Relaxed structures: amorphous SiO2/HfO2 with an oxide layer of 50% Sr and 50% Tb

Each slab has the added oxide between SiO2 below and HfO2 above. Learned potentials melted, quenched and relaxed it. DFT then relaxed only its middle, for up to 12 steps.

A slab (Hf24O106Si24Sr4Tb4), relaxed in r2SCAN:
162
Lattice="10.5 0 0 0 10.5 0 0 0 29" pbc="T T F"
O 8.869 8.301 5.22
O 10.175 5.834 5.341
O 0.759 0.532 5.477
O 0.396 3.266 5.523
O 6.502 7.397 5.467
O 6.655 10.052 5.47
O 6.299 2.237 5.606
O 8.28 4 5.621
O 0.887 8.255 5.782
Si 10.03 7.358 5.908
Si 7.415 8.677 5.864
Si 9.808 4.388 6.016
O 5.803 4.938 6.019
Si 6.811 3.659 6.213
Si 0.844 1.93 6.328
Si 6.358 0.833 6.451
Si 0.954 9.727 6.463
Si 6.037 6.415 6.662
O 2.39 1.992 6.891
O 2.43 9.941 7.131
O 4.859 0.7 7.167
O 7.738 0.859 7.35
O 4.779 7.23 7.304
O 10.222 1.77 7.528
O 9.678 7.114 7.471
O 7.6 8.695 7.507
O 10.159 9.803 7.485
Si 3.263 0.778 7.601
O 9.866 4.404 7.63
O 6.827 3.411 7.809
O 7.197 6.24 7.821
Si 9.21 0.554 7.997
Si 8.287 7.394 8.239
O 2.878 5.903 8.372
O 4.265 3.652 8.628
Si 3.914 7.117 8.647
O 1.605 3.741 8.887
Si 0.113 4.308 9.043
O 2.889 8.35 8.953
Si 5.819 3.316 9.072
O 3.11 0.483 9.258
Si 2.998 4.508 9.276
O 8.906 0.462 9.561
O 5.874 1.798 9.627
O 0.119 5.779 9.737
O 8.683 7.635 9.764
O 4.955 7.234 9.914
Si 2.616 9.568 9.972
O 9.801 3.392 10.11
O 6.524 4.287 10.2
O 1.097 9.688 10.54
O 5.687 9.793 10.484
Si 9.661 6.672 10.653
O 3.178 4.681 10.828
Si 5.744 0.877 10.952
Si 4.974 8.442 11.007
Si 8.719 0.443 11.148
O 3.452 9.011 11.32
O 8.548 5.789 11.404
Si 7.411 4.668 11.481
O 7.249 0.866 11.669
Si 9.77 3.041 11.69
O 0.143 7.479 11.666
O 9.155 9.513 11.728
O 9.803 1.432 11.83
Si 0.22 9.112 11.807
O 4.751 1.497 12.029
O 8.203 3.402 12.145
O 5.62 7.797 12.34
O 6.38 5.093 12.647
O 0.354 3.612 12.695
Sr 2.882 3.414 12.772
O 0.865 9.513 13.213
Si 5.74 6.465 13.291
Sr 6.26 2.425 13.697
O 4.265 5.974 13.674
Sr 2.554 7.742 13.76
O 6.647 6.837 14.555
O 1.723 1.794 14.762
Tb 10.32 3.184 14.904
O 9.573 5.362 14.854
O 4.338 3.393 14.967
O 1.978 5.476 15.047
Hf 0.909 0.015 15.054
O 9.604 0.96 15.216
O 2.903 9.879 15.253
O 8 3.079 15.497
O 6.034 0.905 15.606
Hf 3.918 5.285 15.677
Tb 7.607 5.237 15.818
O 0.937 8.096 15.809
O 3.718 7.379 15.987
Tb 3.692 1.386 16.132
Hf 0.377 6.108 16.126
Hf 7.866 1.149 16.303
Sr 6.026 8.411 16.36
O 0.534 4.074 16.811
O 5.668 5.748 16.995
Hf 2.583 8.678 16.987
O 8.067 9.729 17.021
O 1.278 0.104 17.077
O 8.78 6.149 17.381
O 3.532 4.583 17.519
O 4.278 9.971 17.533
O 2.68 2.147 18.036
O 1.327 6.257 17.975
O 8.006 1.574 18.227
Hf 1.777 3.992 18.399
O 4.089 7.628 18.757
O 1.594 8.857 18.831
Hf 4.657 5.742 18.853
O 6.856 8.112 18.873
Hf 1.431 0.73 18.977
Hf 8.211 9.787 18.968
O 0.52 2.607 19.192
Hf 8.123 6.534 19.232
O 9.465 8.112 19.384
Hf 4.745 9.435 19.381
Hf 0.766 7.251 19.551
Tb 8.996 2.628 19.749
O 9.898 0.295 19.782
O 6.499 5.328 19.76
O 3.124 0.03 19.915
O 2.913 5.147 19.862
O 9.87 5.424 19.875
O 6.458 10.422 19.853
O 1.215 1.425 21.5
O 4.719 1.42 21.499
O 8.223 1.424 21.503
O 1.219 6.675 21.512
O 4.721 6.67 21.508
O 8.226 6.673 21.507
O 1.222 4.148 21.707
O 4.718 4.144 21.697
O 8.224 4.147 21.702
O 1.223 9.395 21.699
O 4.724 9.393 21.694
O 8.227 9.395 21.697
Hf 2.973 0.01 21.979
Hf 6.475 0.011 21.983
Hf 9.974 0.014 21.985
Hf 2.971 5.262 21.995
Hf 6.471 5.261 21.988
Hf 9.973 5.264 21.996
Hf 1.22 2.672 23.09
Hf 4.719 2.672 23.085
Hf 8.221 2.675 23.089
Hf 1.223 7.929 23.094
Hf 4.724 7.926 23.089
Hf 8.226 7.927 23.09
O 2.969 1.379 23.45
O 6.47 1.38 23.455
O 9.971 1.382 23.46
O 2.973 3.821 23.522
O 6.468 3.821 23.512
O 9.97 3.824 23.522
O 2.973 6.633 23.466
O 6.476 6.631 23.46
O 9.973 6.634 23.47
O 2.976 9.076 23.513
O 6.474 9.073 23.511
O 9.974 9.078 23.517

A slab (Hf24O106Si24Sr4Tb4), relaxed in r2SCAN:
162
Lattice="10.5 0 0 0 10.5 0 0 0 29" pbc="T T F"
O 4.819 0.511 5.247
O 2.461 5.691 5.41
O 5.513 8.206 5.399
O 1.726 8.403 5.514
O 7.354 10.024 5.514
O 10.147 10.12 5.487
O 2.208 0.648 5.575
O 3.628 3.132 5.601
O 5.112 5.533 5.587
O 7.657 6.452 5.552
O 10.402 6.494 5.781
Si 5.764 9.775 5.842
Si 3.611 1.467 5.923
Si 3.704 4.766 6.013
Si 6.106 6.777 5.99
Si 1.471 6.856 6.048
Si 1.202 9.896 5.993
Si 8.765 9.824 6.331
Si 8.962 6.721 6.522
O 8.879 8.307 6.927
O 5.441 9.821 7.449
O 8.666 0.412 7.521
O 3.866 1.414 7.524
O 3.632 4.993 7.634
O 6.324 6.992 7.596
O 1.096 9.805 7.598
O 8.414 3.063 7.669
O 1.766 6.825 7.657
O 8.94 5.704 7.802
Si 5.03 0.634 8.341
Si 7.987 1.631 8.318
O 6.371 1.542 8.391
Si 3.048 6.274 8.479
Si 8.961 4.293 8.599
O 4.09 7.516 8.677
O 1.232 1.58 8.779
O 0.04 3.918 8.959
Si 5.568 6.86 9.021
Si 1.062 10.49 9.043
O 5.41 5.456 9.722
Si 0.911 2.806 9.793
O 4.761 0.355 9.892
O 8.328 1.52 9.895
O 2.37 5.932 9.901
O 10.199 10.225 9.87
O 8.414 4.857 10.048
O 6.316 7.922 9.968
O 2.218 9.916 10.028
O 2.124 3.332 10.651
Si 9.456 0.819 10.854
O 10.454 2.14 10.998
Sr 4.484 3.695 11.002
Si 8.925 5.914 11.169
O 8.538 7.535 11.197
Si 1.696 6.285 11.299
O 0.059 5.87 11.397
Si 6.978 8.183 11.374
Si 5.16 0.024 11.457
Si 2.464 9.361 11.516
O 1.712 7.897 11.633
O 6.603 9.731 11.656
O 4.036 9.356 11.843
O 9.149 0.174 12.245
O 5.063 1.356 12.316
O 2.459 5.439 12.407
O 8.189 5.301 12.494
O 6.513 7.343 12.706
O 1.693 10.232 12.68
Sr 0.716 3.583 12.81
O 5.446 4.921 13.041
Si 6.77 5.787 13.181
Sr 10.144 8.802 13.237
Si 1.848 0.349 14.23
O 1.922 1.962 14.201
Tb 3.544 5.639 14.31
Sr 5.277 1.585 14.817
O 7.213 5.897 14.753
O 1.876 7.518 14.806
O 1.329 4.903 14.852
O 3.192 10.248 14.906
O 0.488 10.343 14.971
O 4.588 7.321 15.327
O 7.748 2.729 15.405
O 3.762 3.742 15.35
O 6.408 9.908 15.739
Hf 1.944 3.169 15.941
O 10.368 2.602 16.024
Tb 6.578 7.732 15.969
O 9.873 7.975 16.002
Hf 0.786 6.374 16.112
Hf 3.162 8.541 16.064
Hf 7.673 4.604 16.271
Si 8.892 2.183 16.478
O 9.462 5.286 16.502
Hf 10.329 9.675 16.848
O 8.788 0.683 17.098
O 2.389 6.907 17.278
O 1.7 9.447 17.332
O 5.758 1.704 17.403
O 2.417 2.007 17.414
O 6.473 5.671 17.43
O 1.335 4.714 17.458
O 4.52 9.16 17.601
O 8.419 3.247 17.726
Hf 6.211 10.239 17.668
O 7.439 8.527 17.85
Hf 10.128 4.287 18.411
O 9.712 9.392 18.838
O 10.487 2.324 18.865
O 9.48 6.114 18.995
O 4.13 4.009 19.094
Hf 2.522 5.731 19.139
Hf 2.097 2.05 19.325
Hf 5.359 2.247 19.254
Hf 5.704 5.54 19.312
O 4.18 6.782 19.294
Tb 2.879 9.133 19.279
O 3.897 0.921 19.427
Hf 8.576 7.812 19.354
O 6.823 0.588 19.631
Tb 9.176 0.9 19.674
O 1.324 0.302 19.925
O 6.599 3.784 19.919
O 1.404 4.031 19.872
O 1.571 7.294 19.887
O 6.787 7.148 19.958
O 2.821 2.051 21.523
O 8.074 2.051 21.541
O 2.817 5.55 21.522
O 8.069 5.555 21.54
O 2.822 9.064 21.524
O 8.078 9.061 21.541
O 0.291 2.051 21.727
O 5.548 2.054 21.733
O 0.289 5.55 21.724
O 5.543 5.555 21.727
O 0.294 9.053 21.729
O 5.549 9.056 21.732
Hf 1.409 0.303 22.009
Hf 6.663 0.304 22.026
Hf 1.405 3.801 22.007
Hf 6.659 3.804 22.023
Hf 1.404 7.302 22.005
Hf 6.658 7.304 22.024
Hf 9.326 2.049 23.124
Hf 4.068 2.053 23.114
Hf 9.323 5.549 23.123
Hf 4.067 5.553 23.111
Hf 4.071 9.056 23.112
Hf 9.328 9.051 23.124
O 2.778 0.308 23.485
O 5.218 0.303 23.546
O 8.032 0.304 23.503
O 10.475 0.3 23.544
O 2.774 3.804 23.48
O 5.214 3.806 23.541
O 8.028 3.803 23.497
O 10.471 3.8 23.541
O 2.775 7.305 23.474
O 5.213 7.304 23.543
O 8.028 7.304 23.497
O 10.471 7.298 23.539

A slab (Hf24O106Si24Sr4Tb4), relaxed in r2SCAN:
162
Lattice="10.5 0 0 0 10.5 0 0 0 29" pbc="T T F"
O 3.032 5.545 5.123
O 3.666 2.724 5.2
O 1.016 7.548 5.158
O 10.329 9.98 5.348
O 8.821 7.913 5.424
O 6.169 8.656 5.548
O 4.324 0.111 5.584
O 1.853 0.997 5.731
O 9.912 2.078 5.844
O 6.963 6.157 5.788
Si 2.386 6.914 5.805
O 3.54 8.05 5.786
Si 10.304 8.427 5.826
Si 3.625 4.202 5.889
Si 3.38 1.358 6.051
Si 7.364 7.682 6.092
Si 4.714 9.126 6.129
Si 0.332 0.782 6.167
O 7.902 3.769 6.276
O 5.187 4.408 6.257
O 10.488 4.592 6.568
Si 6.7 4.818 6.634
Si 9.413 3.357 6.712
O 2.556 3.998 7.113
O 1.871 6.428 7.289
Si 1.29 4.928 7.525
O 10.494 8.426 7.457
O 3.558 1.579 7.658
O 7.48 7.823 7.691
O 4.841 9.188 7.731
O 0.295 0.471 7.77
O 6.757 5.049 8.245
O 9.469 2.91 8.273
Si 10.331 9.633 8.546
O 4.723 3.605 8.873
O 0.877 4.659 9.03
O 8.773 9.74 8.951
Si 3.985 2.132 9.101
Si 7.726 8.52 9.085
Si 4.867 9.576 9.304
Si 10.083 3.81 9.541
Si 5.805 4.653 9.502
O 4.656 0.675 9.664
O 6.43 9.273 9.715
O 5.144 6.083 9.944
O 0.661 9.319 9.896
O 2.761 2.475 10.081
O 9.145 4.946 10.203
O 8.172 7.421 10.159
O 4.041 8.49 10.216
O 0.185 2.842 10.679
O 6.535 3.931 10.72
Si 9.055 6.342 11.049
Si 4.415 7.056 11.033
O 0.045 7.041 11.204
Si 1.688 2.647 11.275
Si 0.263 8.666 11.337
O 3.151 6.198 11.616
O 1.617 1.224 12.011
Sr 7.008 9.153 12.124
O 9.434 9.196 12.054
O 2.107 3.834 12.303
O 5.32 7.431 12.307
O 8.245 6.131 12.409
O 1.462 9.06 12.451
Tb 6.688 4.578 12.703
Si 3.074 5.083 12.847
Si 1.599 0.107 13.163
O 4.518 4.382 13.194
O 7.476 3.039 14.032
O 5.665 10.243 13.997
O 0.29 0.202 14.099
O 2.902 0.196 14.067
O 2.493 5.836 14.151
Sr 3.877 8.455 14.299
Tb 9.99 8.671 14.252
O 7.77 8.744 14.352
Sr 4.289 2.139 14.713
O 9.914 6.574 15.128
Si 6.778 9.871 15.089
O 7.524 0.757 15.517
Si 7.58 2.419 15.519
Tb 1.32 6.21 16.019
Tb 7.993 7.091 16.019
Sr 0.646 1.428 16.072
O 2.274 8.205 16.121
O 6.199 2.982 16.241
O 6.146 8.873 16.237
O 2.65 2.815 16.413
O 8.922 2.787 16.39
O 9.32 8.804 16.36
O 0.945 4.949 17.89
O 7.72 5.022 17.864
O 4.141 4.921 17.963
O 0.637 7.52 17.995
O 4.283 7.606 18.013
O 4.108 10.106 18.017
O 0.723 10.176 18.013
Hf 5.888 3.79 18.095
O 7.676 7.613 18.074
Hf 2.464 8.698 18.095
O 0.561 2.481 18.183
O 7.725 10.092 18.196
Hf 2.51 3.476 18.266
Hf 9.51 8.821 18.348
Hf 5.903 8.871 18.342
Hf 9.242 3.432 18.409
O 4.569 2.426 18.655
O 7.358 2.537 18.762
Hf 4.01 0.786 19.632
Hf 0.689 0.951 19.62
Hf 0.733 6.16 19.563
Hf 4.191 6.226 19.564
Hf 7.693 6.226 19.605
Hf 7.796 0.826 19.689
O 2.442 7.329 19.684
O 2.396 2.038 19.762
O 9.45 7.303 19.818
O 9.44 2.027 19.893
O 5.963 7.418 19.856
O 5.967 4.823 19.978
O 9.436 4.774 19.969
O 2.391 10.013 20.044
O 5.894 10.294 20.014
O 2.459 4.815 20.062
O 9.494 10.046 20.081
O 0.684 0.701 21.731
O 4.191 0.703 21.726
O 7.694 0.697 21.735
O 0.68 5.949 21.732
O 4.189 5.948 21.728
O 7.686 5.947 21.731
O 0.684 3.424 21.92
O 4.187 3.427 21.921
O 7.685 3.42 21.921
O 0.688 8.676 21.923
O 4.192 8.678 21.911
O 7.694 8.673 21.923
Hf 2.435 4.544 22.213
Hf 5.938 4.545 22.215
Hf 9.434 4.543 22.213
Hf 2.441 9.796 22.209
Hf 5.945 9.796 22.21
Hf 9.441 9.796 22.221
Hf 0.686 1.96 23.312
Hf 4.188 1.961 23.31
Hf 7.687 1.959 23.316
Hf 0.685 7.21 23.312
Hf 4.188 7.213 23.305
Hf 7.687 7.208 23.313
O 2.443 0.672 23.677
O 5.939 0.672 23.679
O 9.442 0.671 23.692
O 2.436 3.112 23.74
O 5.936 3.113 23.744
O 9.435 3.111 23.741
O 2.436 5.924 23.677
O 5.939 5.922 23.683
O 9.435 5.919 23.683
O 2.442 8.363 23.734
O 5.936 8.364 23.735
O 9.438 8.361 23.748

A slab (Hf24O106Si24Sr4Tb4), relaxed in r2SCAN:
162
Lattice="10.5 0 0 0 10.5 0 0 0 29" pbc="T T F"
O 9.397 2.346 5.189
O 0.727 4.237 5.223
O 8.346 4.826 5.196
Si 9.644 3.925 5.591
O 1.41 1.772 5.659
O 10.32 10.194 5.68
O 6.551 6.678 5.803
O 3.377 3.662 5.866
Si 10.37 1.303 5.975
Si 1.814 3.294 6.069
O 2.364 9.515 6.184
Si 7.235 5.285 6.313
O 4.699 8.564 6.408
O 6.019 4.172 6.458
Si 0.819 9.331 6.635
O 4.219 6.012 6.728
Si 5.361 7.169 6.795
Si 4.443 4.417 6.85
O 0.429 7.787 6.963
O 9.6 4.135 7.178
Si 3.451 9.07 7.312
O 9.992 1.498 7.557
O 1.483 3.366 7.667
O 7.773 5.666 7.822
O 2.749 7.837 8.15
O 0.869 9.965 8.135
Si 0.24 4.218 8.296
Si 1.226 7.245 8.312
O 5.928 7.349 8.322
O 4.053 10.207 8.315
O 4.112 3.984 8.375
O 0.948 5.666 8.408
Si 10.428 0.563 8.81
Si 7.285 6.751 8.928
O 8.197 8.098 9.068
O 9.075 0.018 9.519
O 4.697 1.683 9.591
O 6.404 10.119 9.589
Si 4.833 0.098 9.671
O 0.651 7.822 9.714
Si 4.192 3.186 9.82
O 10.468 3.719 9.761
Si 7.861 9.477 9.857
O 0.791 1.292 9.974
O 2.637 3.187 10.441
O 7.08 6.109 10.389
Si 1.056 2.813 10.576
O 5.355 3.72 10.828
O 4.114 10.008 10.987
Si 0.998 7.868 11.287
O 8.039 9.22 11.444
O 8.073 3.351 11.545
O 2.136 6.777 11.639
O 4.867 6.624 11.717
O 1.631 9.343 11.663
Si 6.404 6.179 11.865
O 0.329 2.843 12.002
Si 6.472 3.326 12.041
O 10.063 7.624 12.034
Sr 9.916 0.401 12.194
Si 3.145 9.727 12.267
Si 3.489 6.807 12.608
Si 8.616 8.199 12.615
Si 9.321 3.346 12.676
O 6.436 4.837 12.784
O 7.423 7.094 12.794
O 6.111 2.16 13.019
O 3.689 8.396 13.031
O 3.148 0.425 13.321
O 9.616 4.712 13.446
O 9.023 2.058 13.569
O 3.232 5.812 13.792
O 8.918 9.063 13.887
O 0.688 0.367 14.012
Si 2.089 0.968 14.523
Tb 0.831 6.016 14.617
O 2.103 2.536 14.707
O 1.452 7.976 14.831
Tb 7.516 5.432 14.937
Tb 7.26 1.456 15.055
O 7.682 3.475 15.462
Sr 3.879 4.014 15.466
Tb 0.037 9.447 15.553
Sr 3.849 8.622 15.688
Sr 10.264 3.017 15.828
O 2.238 0.131 15.929
O 9.376 6.141 15.873
O 5.604 0.297 15.957
O 5.697 5.756 16.04
O 9.127 0.712 16.103
O 1.732 5.05 16.26
O 0.526 1.828 17.82
O 3.839 1.818 17.813
O 7.262 1.857 17.785
O 3.946 4.578 17.815
O 3.782 7.1 17.789
O 7.351 7.192 17.811
O 3.848 9.736 17.811
O 0.313 9.8 17.761
Hf 5.596 0.447 17.942
Hf 9.137 6.072 17.913
O 0.492 7.107 17.865
O 7.425 9.855 17.869
Hf 2.188 0.485 18.075
Hf 9.039 0.544 18.124
Hf 2.179 5.77 18.103
Hf 5.708 5.774 18.087
O 7.595 4.699 18.201
O 10.277 4.46 18.273
Hf 3.896 3.154 19.336
Hf 0.507 3.036 19.412
Hf 7.209 3.079 19.362
Hf 0.39 8.442 19.4
Hf 3.872 8.397 19.393
Hf 7.359 8.477 19.379
O 2.126 4.28 19.495
O 5.589 4.291 19.596
O 5.603 9.541 19.551
O 2.107 9.574 19.576
O 9.105 2.026 19.74
O 9.155 9.602 19.655
O 2.166 1.744 19.824
O 5.601 1.773 19.794
O 5.598 7.026 19.797
O 9.15 7.015 19.797
O 2.138 7.031 19.864
O 0.369 2.938 21.494
O 3.875 2.934 21.492
O 7.375 2.936 21.493
O 0.367 8.189 21.506
O 3.874 8.185 21.504
O 7.375 8.188 21.506
O 0.376 0.409 21.693
O 3.876 0.407 21.69
O 7.377 0.407 21.693
O 0.377 5.662 21.7
O 3.877 5.66 21.696
O 7.378 5.661 21.698
Hf 2.126 1.523 21.975
Hf 5.628 1.522 21.975
Hf 9.126 1.526 21.978
Hf 2.126 6.775 21.989
Hf 5.628 6.774 21.989
Hf 9.126 6.778 21.993
Hf 0.377 4.186 23.081
Hf 3.877 4.185 23.078
Hf 7.378 4.185 23.081
Hf 0.375 9.442 23.088
Hf 3.876 9.441 23.084
Hf 7.376 9.44 23.087
O 2.125 2.892 23.446
O 5.626 2.891 23.447
O 2.127 0.088 23.506
O 5.625 0.087 23.507
O 9.127 0.089 23.509
O 9.125 2.893 23.453
O 2.13 5.333 23.512
O 5.627 5.332 23.511
O 9.128 5.334 23.513
O 2.123 8.146 23.459
O 5.625 8.145 23.461
O 9.123 8.146 23.468

A slab (Hf24O106Si24Sr4Tb4), relaxed in r2SCAN:
162
Lattice="10.5 0 0 0 10.5 0 0 0 29" pbc="T T F"
O 9.19 0.723 5.099
O 6.332 1.3 5.078
O 3.861 0.31 5.241
O 1.359 10.039 5.325
O 3.289 8.157 5.505
O 3.444 5.372 5.657
Si 7.74 1.018 5.852
Si 4.929 1.329 5.932
Si 2.856 9.693 5.887
Si 10.483 0.13 5.97
O 4.402 2.863 6.012
Si 3.821 6.833 6.284
O 5.456 6.79 6.301
Si 3.469 4.04 6.607
O 7.414 4.981 6.571
O 7.447 10.14 6.634
O 1.947 3.514 6.657
O 8.003 7.577 6.667
O 0.426 1.409 6.84
O 7.867 2.301 6.839
O 9.841 3.925 6.805
O 9.927 9.384 6.843
Si 6.879 6.454 6.996
Si 0.567 2.962 7.231
Si 8.284 3.799 7.267
Si 8.409 9.022 7.272
O 5.157 0.792 7.465
O 3.045 9.826 7.518
O 3.082 6.84 7.762
O 3.98 4.497 8.112
O 5.314 8.679 8.285
Si 4.472 10.071 8.291
O 6.716 6.516 8.615
O 0.556 2.949 8.849
O 8.104 3.951 8.858
Si 3.494 5.815 8.944
O 8.279 9.181 8.864
Si 5.741 7.545 9.399
O 4.251 0.026 9.824
O 2.281 5.372 9.857
O 4.579 6.546 9.892
Si 0.242 2.631 10.372
Si 8.057 8.879 10.415
Si 7.968 3.919 10.466
O 6.542 8.306 10.592
O 0.268 1.049 10.74
O 9.306 3.123 10.887
O 8.062 5.403 11.093
O 9.031 7.781 11.069
O 6.683 3.219 11.186
O 0.18 5.769 11.16
O 1.347 3.428 11.301
Si 1.622 5.075 11.278
Si 3.918 10.014 11.347
O 8.404 10.226 11.277
O 3.341 8.531 11.434
Si 9.265 6.297 11.698
Si 9.848 0.291 11.86
O 2.866 0.392 12.206
O 5.294 10.161 12.269
O 2.44 5.5 12.577
O 0.089 9.602 12.606
Si 6.329 3.323 12.802
O 9.505 1.431 12.976
O 5.291 4.503 13.11
Sr 1.79 2.051 13.347
O 9.301 6.414 13.289
Tb 2.143 8.877 13.264
O 5.731 1.946 13.464
O 7.785 3.465 13.544
Si 5.505 0.34 13.711
Sr 8.465 8.704 13.771
Si 9.008 2.546 14.073
Hf 3.921 5.676 14.072
O 4.028 7.598 14.314
O 10.319 3.459 14.425
O 6.672 10.077 14.519
O 4.372 0.252 14.919
Tb 0.2 5.712 14.898
O 0.996 7.761 14.884
O 1.709 10.338 14.982
O 2.356 5.062 15.151
O 8.73 1.758 15.441
O 2.295 2.404 15.609
O 7.134 7.421 15.754
O 4.787 5.08 15.906
Tb 5.242 8.543 15.956
O 9.197 9.009 16.152
Hf 0.698 9.098 16.324
Hf 2.994 0.647 16.429
Sr 6.575 1.476 16.47
O 9.447 6.351 16.515
Tb 0.082 2.376 16.571
Si 8.461 7.59 16.646
Hf 3.168 3.912 16.667
O 3.416 9.303 17.191
O 1.107 0.544 17.412
O 4.124 2.106 17.382
O 6.809 3.608 17.503
O 1.431 3.952 17.556
Hf 5.711 5.341 17.762
O 6.085 9.871 17.785
O 9.563 3.521 18.029
O 5.033 7.3 17.965
O 0.808 8.21 18.02
O 8.02 7.914 18.207
O 4.188 4.369 18.466
O 7.97 1.15 18.779
Hf 4.3 8.998 19.051
Hf 7.524 9.759 19.13
Hf 7.87 3.167 19.192
O 7.085 5.358 19.319
O 3.851 0.474 19.41
Hf 0.636 4.235 19.394
O 1.907 5.783 19.502
Hf 4.202 2.467 19.551
O 9.881 5.935 19.772
Hf 0.951 7.382 19.77
Sr 1.323 0.52 19.939
Hf 8.194 6.808 19.954
O 2.311 3.003 20.125
O 6 2.992 20.208
O 9.355 8.644 20.248
O 2.551 8.661 20.188
O 6.119 8.835 20.214
O 9.567 3.312 20.385
O 0.777 1.973 21.921
O 4.274 1.974 21.923
O 7.776 1.974 21.922
O 0.777 7.224 21.925
O 4.274 7.223 21.926
O 7.773 7.225 21.926
O 0.774 4.495 22.114
O 4.275 4.496 22.119
O 7.775 4.496 22.117
O 0.775 9.745 22.116
O 4.278 9.748 22.115
O 7.774 9.745 22.12
Hf 2.524 3.378 22.407
Hf 6.025 3.378 22.407
Hf 9.525 3.377 22.406
Hf 2.526 8.628 22.41
Hf 6.024 8.627 22.412
Hf 9.525 8.627 22.411
Hf 0.776 0.712 23.503
Hf 4.277 0.712 23.504
Hf 7.776 0.711 23.505
Hf 0.775 5.961 23.504
Hf 4.274 5.962 23.508
Hf 7.775 5.962 23.505
O 2.524 2.002 23.879
O 6.026 1.996 23.874
O 9.525 1.998 23.875
O 2.522 4.81 23.933
O 6.026 4.806 23.936
O 9.525 4.808 23.934
O 6.022 7.247 23.882
O 9.525 7.248 23.879
O 2.525 7.252 23.882
O 2.526 10.062 23.932
O 6.024 10.056 23.941
O 9.526 10.058 23.937

A slab (Hf24O106Si24Sr4Tb4), relaxed in r2SCAN:
162
Lattice="10.5 0 0 0 10.5 0 0 0 29" pbc="T T F"
O 3.067 4.83 5.219
O 5.625 4.54 5.339
O 4.667 7.1 5.287
O 2.52 8.545 5.414
O 5.421 1.825 5.599
O 1.335 2.779 5.628
Si 4.436 5.567 5.733
O 0.04 7.7 5.748
O 4.965 9.688 5.731
O 0.708 10.421 5.671
O 9.241 5.176 5.859
Si 4.02 8.399 6.023
O 3.071 0.876 6.12
O 7.597 3.036 6.098
Si 1.106 8.886 6.131
Si 1.522 1.25 6.234
Si 5.995 3.208 6.204
Si 2.011 4.146 6.261
Si 4.64 0.647 6.365
Si 10.241 6.297 6.527
O 1.077 5.396 6.715
Si 8.636 4.002 6.829
O 4.352 5.691 7.354
O 9.753 3.099 7.569
O 2.792 3.655 7.614
O 5.402 3.393 7.728
O 3.855 8.33 7.653
O 1.115 1.322 7.779
O 1.316 8.785 7.758
O 5.012 0.699 7.949
O 9.558 6.74 7.946
O 7.817 4.798 7.985
Si 4.153 4.334 8.213
Si 10.461 2.067 8.587
Si 2.661 8.774 8.675
Si 8.626 5.834 8.914
O 9.506 0.813 9.162
O 3 10.235 9.322
Si 4.218 0.849 9.404
O 7.177 6.596 9.351
O 4.983 4.774 9.561
O 3.749 2.424 9.787
O 2.425 7.574 9.75
O 0.448 2.83 9.918
Si 5.939 5.953 10.169
O 9.482 5.911 10.3
O 10.077 8.765 10.263
Si 9.743 10.36 10.468
O 2.778 4.947 10.554
O 5.118 0.428 10.678
O 4.771 6.978 10.678
Si 3.151 6.564 10.81
Si 3.386 3.471 11.071
Si 9.689 7.378 11.112
O 0.521 0.547 11.261
Si 0.665 2.213 11.447
O 6.619 5.282 11.471
O 8.448 10.376 11.487
O 8.203 7.712 11.723
O 2.183 2.675 11.832
O 4.589 3.695 12.136
Si 5.054 10.357 12.215
O 2.831 6.933 12.309
O 0.114 7.069 12.333
O 6.237 9.196 12.272
Si 7.844 9.119 12.422
O 10.079 2.694 12.491
O 3.766 9.452 12.565
Si 5.858 4.587 12.748
Sr 9.387 4.946 13.109
Sr 1.387 9.077 13.089
O 5.303 0.959 13.344
O 7.039 3.823 13.474
Hf 4.385 7.645 13.474
Sr 7.763 1.61 13.564
O 5.176 5.754 13.68
O 8.43 9.33 13.897
O 1.848 0.805 14.227
O 0.891 4.329 14.737
O 2.964 7.627 14.787
O 5.48 8.686 14.827
Tb 3.94 0.887 15.231
Hf 0.978 2.224 15.182
O 9.326 2.305 15.212
O 9.678 6.271 15.293
O 0.736 8.926 15.44
Sr 3.857 4.682 15.772
Tb 9.212 8.331 15.795
O 2.721 2.607 15.929
Si 0.328 5.31 15.905
O 5.428 2.358 15.998
Hf 2.1 8.083 16.529
Hf 5.539 8.507 16.745
O 1.494 6.07 16.775
O 3.409 9.649 16.884
O 4.237 6.935 17.024
Hf 8.977 2.644 17.094
O 10.167 4.371 17.068
O 0.372 1.575 17.204
O 7.477 8.349 17.209
O 5.654 10.406 17.415
O 7.34 3.758 17.541
O 7.884 1.091 17.771
Hf 5.993 1.935 17.784
O 0.023 8.386 17.896
O 4.03 4.635 18.207
O 3.997 1.624 18.474
O 2.596 8.23 18.905
Hf 4.038 10.079 18.931
Hf 4.09 6.588 18.998
O 5.224 8.372 18.954
Tb 7.47 9.744 19.018
Tb 0.524 4.839 19.091
Hf 0.458 1.586 19.16
O 9.518 2.964 19.198
Hf 7.382 4.511 19.396
O 1.821 3.002 19.495
Hf 0.827 8.896 19.54
O 5.914 3.071 19.586
Hf 3.832 3.298 19.559
O 9.67 0.005 19.729
O 2.001 0.135 19.696
O 9.094 5.634 19.826
O 5.873 5.796 19.812
O 5.758 0.326 19.886
O 2.376 5.788 19.9
O 0.521 4.309 21.474
O 4.018 4.307 21.475
O 7.518 4.308 21.473
O 0.52 9.559 21.472
O 4.018 9.557 21.473
O 7.52 9.558 21.47
O 0.521 1.586 21.666
O 4.02 1.585 21.667
O 7.519 1.584 21.666
O 0.521 6.835 21.667
O 4.02 6.833 21.67
O 7.521 6.834 21.666
Hf 2.269 0.472 21.957
Hf 5.769 0.471 21.956
Hf 9.27 0.472 21.955
Hf 2.269 5.721 21.959
Hf 5.77 5.721 21.958
Hf 9.271 5.721 21.957
Hf 0.521 3.057 23.056
Hf 4.02 3.056 23.058
Hf 7.52 3.056 23.057
Hf 0.52 8.308 23.057
Hf 4.021 8.307 23.057
Hf 7.521 8.307 23.054
O 2.267 4.352 23.433
O 5.769 4.353 23.432
O 9.27 4.35 23.43
O 2.268 9.602 23.43
O 5.771 9.602 23.429
O 9.268 9.601 23.427
O 2.271 1.909 23.481
O 5.77 1.911 23.481
O 9.269 1.909 23.48
O 2.27 7.16 23.482
O 5.771 7.162 23.48
O 9.27 7.16 23.482
